Relaxed surfaces of Au3Ti4N2 (P63/mmc)

Miller indices refer to the conventional cell with roughly a = 3.0 Å, c = 30.8 Å. A slab's termination, or an adsorbate's site, needn't be the most stable one. Unless it was free, the lattice is the bulk crystal's, which may come from another functional.

A (0001) slab (6 Au, 4 N and 8 Ti atoms), relaxed in r2SCAN:
18
Lattice="3.0323 0 0 -1.5162 2.6261 0 0 0 43.6578" pbc="T T F"
Au 0 1.751 7.359
Ti 0 0 9.486
N 1.516 0.875 10.625
Ti 0 1.751 11.745
Au 0 0 13.985
Ti 0 1.751 16.225
N 1.516 0.875 17.35
Ti 0 0 18.477
Au 0 1.751 20.634
Au 1.516 0.875 23.024
Ti 0 0 25.181
N 0 1.751 26.308
Ti 1.516 0.875 27.433
Au 0 0 29.673
Ti 1.516 0.875 31.912
N 0 1.751 33.033
Ti 0 0 34.172
Au 1.516 0.875 36.299
